Relaxed crystal structures

PbAl2S4 (I422), relaxed in r2SCAN:
{"group": "I422", "cell": {"a": 7.438, "c": 5.902}, "sites": [["Pb", "2a", 0, 0, 0], ["Al", "4c", 0, 0.5, 0], ["S", "8j", 0.1628, 0.6628, 0.25]]}

CdAlSbS (Pmn21), relaxed in r2SCAN:
{"group": "Pmn2_1", "cell": {"a": 4.289, "b": 8.387, "c": 6.04}, "sites": [["Cd", "2a", 0, 0.1332, 0], ["Al", "2a", 0, 0.6407, 0.9395], ["Sb", "2a", 0, 0.378, 0.6931], ["S", "2a", 0, 0.8772, 0.7493]]}
